Relaxed structures from a DFT study of these cases:
- Ti in place of one Si atom 0.6 Å below the Ni-terminated δ-Ni2Si(100) surface; axes b < a < c
- Ti in place of one Si atom 3.1 Å below the Ni-terminated δ-Ni2Si(100) surface; axes b < a < c
- Ti in place of one Si atom 3.5 Å below the Ni-terminated δ-Ni2Si(100) surface; axes b < a < c

They can include metastable forms, forms that only their symmetry keeps from distorting, and reference structures, such as a clean host or a free molecule. Many lattices were held, and may come from another functional. Learned potentials proposed many of the starting structures, and made any amorphous part.

A slab (40 Ni, 19 Si and 1 Ti atoms), relaxed in rev-vdW-DF2 with the first 24 atoms held:
60
Lattice="7.9554 0 0 -3.4654 6.5672 0 0 0 25.6" pbc="T T F"
Ni 0.833 1.489 5.5
Ni -0.9 4.773 5.5
Ni 3.056 2.662 6.145
Ni 1.323 5.945 6.145
Si 6.811 0.446 6.372
Si 5.078 3.729 6.372
Si 2.833 0.446 6.732
Si 1.101 3.729 6.732
Ni -0.922 2.662 6.958
Ni -2.655 5.945 6.958
Ni 4.811 1.489 7.603
Ni 3.078 4.773 7.603
Ni 1.412 1.794 8.006
Ni -0.321 5.078 8.006
Ni 7.145 0.622 8.652
Ni 5.412 3.905 8.652
Si 3.39 2.838 8.878
Si 1.657 6.122 8.878
Si -0.588 2.838 9.238
Si -2.321 6.122 9.238
Ni 3.167 0.622 9.464
Ni 1.434 3.905 9.464
Ni 5.39 1.794 10.109
Ni 3.657 5.078 10.109
Ni 0.823 1.483 10.533
Ni -0.907 4.768 10.524
Ni 1.322 5.946 11.122
Ni 3.058 2.663 11.157
Si 6.812 0.446 11.391
Si 5.087 3.734 11.37
Si 2.829 0.445 11.753
Si 1.097 3.728 11.753
Ni -0.912 2.663 12.032
Ni -2.648 5.954 12.032
Ni 4.817 1.451 12.588
Ni 3.05 4.8 12.588
Ni 1.374 1.775 13.031
Ni -0.306 5.087 13
Ni 5.429 3.914 13.606
Ni 7.134 0.617 13.685
Si 3.372 2.829 13.836
Si 1.676 6.132 13.986
Ni 3.127 0.611 14.444
Si -0.642 2.788 14.372
Ni 1.402 3.879 14.444
Si -2.392 6.106 14.372
Ni 5.26 1.882 15.057
Ni 3.656 4.922 15.057
Ni -0.849 4.8 15.454
Ni 0.941 1.546 15.598
Ni 3.041 2.654 16.113
Ni 1.191 5.875 16.169
Ti 6.796 0.438 16.386
Si 2.796 0.471 16.81
Ni -0.987 2.771 16.787
Si 1.101 3.683 16.811
Ni -2.601 5.83 16.787
Si 4.915 3.643 16.959
Ni 4.806 1.418 17.438
Ni 3.017 4.81 17.438

A slab (40 Ni, 19 Si and 1 Ti atoms), relaxed in rev-vdW-DF2 with the first 24 atoms held:
60
Lattice="7.9554 0 0 -3.4654 6.5672 0 0 0 25.6" pbc="T T F"
Ni 0.833 1.489 5.5
Ni -0.9 4.773 5.5
Ni 3.056 2.662 6.145
Ni 1.323 5.945 6.145
Si 6.811 0.446 6.372
Si 5.078 3.729 6.372
Si 2.833 0.446 6.732
Si 1.101 3.729 6.732
Ni -0.922 2.662 6.958
Ni -2.655 5.945 6.958
Ni 4.811 1.489 7.603
Ni 3.078 4.773 7.603
Ni 1.412 1.794 8.006
Ni -0.321 5.078 8.006
Ni 7.145 0.622 8.652
Ni 5.412 3.905 8.652
Si 3.39 2.838 8.878
Si 1.657 6.122 8.878
Si -0.588 2.838 9.238
Si -2.321 6.122 9.238
Ni 3.167 0.622 9.464
Ni 1.434 3.905 9.464
Ni 5.39 1.794 10.109
Ni 3.657 5.078 10.109
Ni 0.846 1.499 10.518
Ni -0.884 4.778 10.518
Ni 3.061 2.659 11.149
Ni 1.324 5.951 11.149
Si 6.829 0.455 11.356
Si 5.097 3.737 11.356
Si 1.118 3.738 11.744
Si 2.827 0.442 11.806
Ni -0.893 2.677 11.987
Ni -2.64 5.953 11.976
Ni 4.82 1.494 12.556
Ni 3.104 4.787 12.583
Ni 1.376 1.791 13.049
Ni -0.344 5.05 13.049
Ni 7.108 0.652 13.613
Ni 5.415 3.857 13.612
Si 3.39 2.849 13.844
Si 1.667 6.117 13.846
Si -0.62 2.822 14.322
Ni 3.212 0.645 14.407
Ni 1.397 3.886 14.45
Ti -2.393 6.083 14.487
Ni 5.388 1.794 15.052
Ni 3.536 5.015 15.058
Ni 0.907 1.603 15.635
Ni -0.765 4.769 15.636
Ni 3.071 2.662 16.083
Ni 1.332 5.957 16.084
Si 2.836 0.447 16.708
Si 6.776 0.415 16.698
Si 5.033 3.718 16.7
Ni -0.926 2.659 16.795
Si 1.154 3.757 16.823
Ni -2.641 5.953 16.904
Ni 4.798 1.482 17.398
Ni 3.09 4.779 17.42

A slab (40 Ni, 19 Si and 1 Ti atoms), relaxed in rev-vdW-DF2 with the first 24 atoms held:
60
Lattice="7.9554 0 0 -3.4654 6.5672 0 0 0 25.6" pbc="T T F"
Ni 0.833 1.489 5.5
Ni -0.9 4.773 5.5
Ni 3.056 2.662 6.145
Ni 1.323 5.945 6.145
Si 6.811 0.446 6.372
Si 5.078 3.729 6.372
Si 2.833 0.446 6.732
Si 1.101 3.729 6.732
Ni -0.922 2.662 6.958
Ni -2.655 5.945 6.958
Ni 4.811 1.489 7.603
Ni 3.078 4.773 7.603
Ni 1.412 1.794 8.006
Ni -0.321 5.078 8.006
Ni 7.145 0.622 8.652
Ni 5.412 3.905 8.652
Si 3.39 2.838 8.878
Si 1.657 6.122 8.878
Si -0.588 2.838 9.238
Si -2.321 6.122 9.238
Ni 3.167 0.622 9.464
Ni 1.434 3.905 9.464
Ni 5.39 1.794 10.109
Ni 3.657 5.078 10.109
Ni 0.809 1.476 10.527
Ni -0.892 4.777 10.524
Ni 3.038 2.653 11.106
Ni 1.324 5.946 11.146
Si 5.12 3.751 11.352
Si 6.792 0.436 11.458
Si 2.868 0.442 11.807
Si 1.117 3.76 11.807
Ni -0.89 2.659 12.026
Ni -2.64 5.974 12.026
Ni 4.79 1.621 12.561
Ni 3.175 4.682 12.56
Ni 1.408 1.792 13.019
Ni -0.462 5.004 13.024
Ni 7.193 0.648 13.699
Ni 5.374 3.887 13.652
Ti 1.609 6.097 13.726
Si 3.377 2.832 13.986
Si -0.68 2.823 14.375
Si -2.386 6.057 14.375
Ni 3.061 0.623 14.498
Ni 1.374 3.818 14.498
Ni 5.294 1.761 15.042
Ni 3.574 5.02 15.041
Ni 0.8 1.473 15.623
Ni -0.851 4.8 15.569
Ni 1.248 5.908 16.092
Ni 2.965 2.615 16.2
Si 6.704 0.391 16.7
Si 2.768 0.39 16.823
Ni -1.036 2.66 16.773
Si 1.018 3.709 16.823
Ni -2.722 5.855 16.773
Si 4.894 3.634 16.998
Ni 4.745 1.396 17.434
Ni 2.963 4.774 17.434
